Relaxed structures: P63/mmc Na3Sb(0001) on Fd-3m Si(100)

3 cells of Na3Sb(0001) on 5 of Si(100), with [11-20] along [001]; the film is strained by +2.5% and −1.4% in the plane and +0.1% along its normal. The learned potential PET-MAD placed the film on the substrate, for up to three pairs of terminations. DFT then relaxed up to 6 Å on each side of the interface, with the rest of the substrate held and the rest of the film rigid, and the same atoms of each slab alone.

The interface (10 H, 45 Na, 15 Sb and 85 Si atoms), relaxed in r2SCAN+rVV10:
155
Lattice="3.8403 3.8403 0 -11.5209 7.6806 0 0 0 60.48" pbc="T T F"
H -1.918 1.659 7.402
H -5.758 5.5 7.402
H -1.917 5.5 7.402
H -9.598 9.34 7.402
H -5.758 9.34 7.402
H -1.926 3.691 8.552
H 1.915 3.691 8.552
H -9.606 7.531 8.552
H -5.766 7.531 8.552
H -1.926 7.531 8.552
Si -1.921 2.223 8.775
Si 1.92 2.223 8.775
Si -5.761 6.063 8.775
Si -1.921 6.063 8.775
Si -5.761 9.904 8.775
Si -0.001 1.895 10.067
Si -7.682 5.736 10.067
Si -3.842 5.736 10.067
Si -0.001 5.736 10.067
Si -7.682 9.576 10.067
Si -3.84 3.818 11.423
Si 0 3.818 11.423
Si -7.68 7.658 11.423
Si -3.84 7.658 11.423
Si -7.68 11.498 11.423
Si -5.761 3.842 12.779
Si -1.921 3.842 12.779
Si 1.92 3.842 12.779
Si -9.601 7.683 12.779
Si -5.761 7.683 12.779
Si -1.92 1.92 14.134
Si 1.92 1.92 14.134
Si -5.76 5.76 14.134
Si -1.92 5.76 14.134
Si -5.76 9.601 14.134
Si 0 1.92 15.492
Si -7.681 5.76 15.492
Si -3.84 5.76 15.492
Si 0 5.76 15.492
Si -7.681 9.601 15.492
Si 0 0 16.849
Si -3.84 3.84 16.849
Si 0 3.84 16.849
Si -7.681 7.681 16.849
Si -3.84 7.681 16.849
Si -5.76 3.84 18.207
Si -1.92 3.84 18.207
Si 1.92 3.84 18.207
Si -9.601 7.681 18.207
Si -5.76 7.681 18.207
Si -1.92 1.92 19.565
Si 1.92 1.92 19.565
Si -5.76 5.76 19.565
Si -1.92 5.76 19.565
Si -5.76 9.601 19.565
Si 0 1.92 20.923
Si -7.681 5.76 20.923
Si -3.84 5.76 20.923
Si 0 5.76 20.923
Si -7.681 9.601 20.923
Si 0 0 22.28
Si -3.84 3.84 22.28
Si 0 3.84 22.28
Si -7.681 7.681 22.28
Si -3.84 7.681 22.28
Si -5.76 3.84 23.638
Si -1.92 3.84 23.638
Si 1.92 3.84 23.638
Si -9.601 7.681 23.638
Si -5.76 7.681 23.638
Si -1.92 1.92 24.996
Si 1.92 1.92 24.996
Si -5.76 5.76 24.996
Si -1.92 5.76 24.996
Si -5.76 9.601 24.996
Si 0.004 1.905 26.323
Si -7.68 5.726 26.337
Si -3.838 5.816 26.332
Si 0.007 5.739 26.385
Si -7.693 9.61 26.395
Si -3.832 3.898 27.642
Si 0.036 3.757 27.734
Si -7.712 7.623 27.678
Si 0.005 0.063 27.756
Si -3.852 7.693 27.767
Si -1.924 3.874 29.019
Si -5.696 3.874 29.053
Si -9.594 7.607 29.104
Si -5.838 7.705 29.078
Si 1.94 3.82 29.174
Si -1.348 5.788 30.318
Si -2.692 1.965 30.36
Si -6.077 5.777 30.402
Si -8.861 9.519 30.405
Si -6.383 9.564 30.452
Na -3.691 4.467 31.374
Na 0.003 3.365 31.495
Na -4.038 7.748 31.485
Na -8.086 7.066 31.803
Na -0.25 0.233 32.18
Sb -2.408 2.23 33.044
Sb -9.356 9.325 33.012
Sb -5.742 5.832 33.149
Na -1.678 6.208 33.157
Na -6.3 9.197 33.76
Na 0.261 3.29 34.528
Na -3.793 4.348 34.778
Na -3.779 7.695 35.633
Na -8.888 8.334 35.925
Na -2.317 1.881 36.162
Sb 0.588 2.837 37.582
Na 3.556 3.71 37.583
Sb -4.533 4.117 37.582
Na -1.564 4.99 37.583
Na -6.685 6.27 37.583
Sb -5.813 9.238 37.582
Na -2.423 2.007 39.155
Na -3.703 7.128 39.155
Na -8.823 8.408 39.155
Na 0.561 2.863 40.731
Na -4.56 4.143 40.731
Na -5.84 9.263 40.731
Sb -2.448 2.034 42.303
Na 3.543 3.722 42.301
Na -1.577 5.002 42.301
Na -6.698 6.282 42.301
Sb -3.728 7.154 42.303
Sb -8.848 8.434 42.303
Na 0.561 2.863 43.874
Na -4.56 4.144 43.874
Na -5.84 9.264 43.874
Na -2.422 2.008 45.452
Na -3.702 7.128 45.452
Na -8.823 8.408 45.452
Sb 0.588 2.837 47.024
Na 3.556 3.71 47.024
Sb -4.533 4.117 47.024
Na -1.564 4.99 47.024
Na -6.685 6.27 47.024
Sb -5.813 9.238 47.024
Na -2.423 2.007 48.596
Na -3.703 7.128 48.596
Na -8.823 8.408 48.596
Na 0.554 2.864 50.107
Na -4.566 4.144 50.107
Na -5.846 9.265 50.107
Na 3.528 3.74 51.618
Na -1.593 5.021 51.618
Na -6.713 6.301 51.618
Sb -2.464 2.052 51.778
Sb -3.744 7.172 51.778
Sb -8.864 8.452 51.778
Na 0.559 2.871 53.172
Na -4.561 4.151 53.172
Na -5.841 9.272 53.172

The strained slab of P63/mmc Na3Sb(0001) alone (45 Na and 15 Sb atoms), relaxed in r2SCAN+rVV10:
60
Lattice="3.8403 3.8403 0 -11.5209 7.6806 0 0 0 35.84" pbc="T T F"
Na 0.508 2.879 7.054
Na -4.597 4.174 7.053
Na -5.895 9.269 7.052
Sb -2.506 2.066 8.446
Sb -3.787 7.186 8.445
Sb -8.914 8.458 8.444
Na 3.474 3.745 8.598
Na -1.635 5.038 8.607
Na -6.759 6.313 8.606
Na 0.504 2.866 10.105
Na -4.599 4.156 10.109
Na -5.873 9.29 10.11
Na -2.469 2.012 11.619
Na -3.745 7.139 11.616
Na -8.864 8.429 11.614
Sb 0.552 2.841 13.198
Na 3.52 3.713 13.199
Sb -4.569 4.121 13.198
Na -1.6 4.993 13.199
Na -6.721 6.274 13.199
Sb -5.849 9.242 13.198
Na -2.459 2.011 14.771
Na -3.739 7.132 14.771
Na -8.859 8.412 14.771
Na 0.525 2.867 16.347
Na -4.596 4.147 16.347
Na -5.876 9.267 16.347
Sb -2.484 2.037 17.919
Na 3.507 3.725 17.917
Na -1.613 5.005 17.917
Na -6.734 6.286 17.917
Sb -3.764 7.158 17.919
Sb -8.884 8.438 17.919
Na 0.525 2.867 19.49
Na -4.596 4.147 19.49
Na -5.876 9.268 19.49
Na -2.458 2.012 21.068
Na -3.738 7.132 21.068
Na -8.859 8.412 21.068
Sb 0.552 2.841 22.64
Na 3.52 3.713 22.64
Sb -4.569 4.121 22.64
Na -1.6 4.993 22.64
Na -6.721 6.274 22.64
Sb -5.849 9.242 22.64
Na -2.459 2.011 24.212
Na -3.739 7.132 24.212
Na -8.859 8.412 24.212
Na 0.518 2.868 25.723
Na -4.602 4.148 25.723
Na -5.882 9.268 25.723
Na 3.492 3.744 27.234
Na -1.629 5.024 27.234
Na -6.749 6.304 27.234
Sb -2.5 2.055 27.394
Sb -3.78 7.176 27.394
Sb -8.9 8.456 27.394
Na 0.523 2.875 28.788
Na -4.597 4.155 28.788
Na -5.877 9.275 28.788
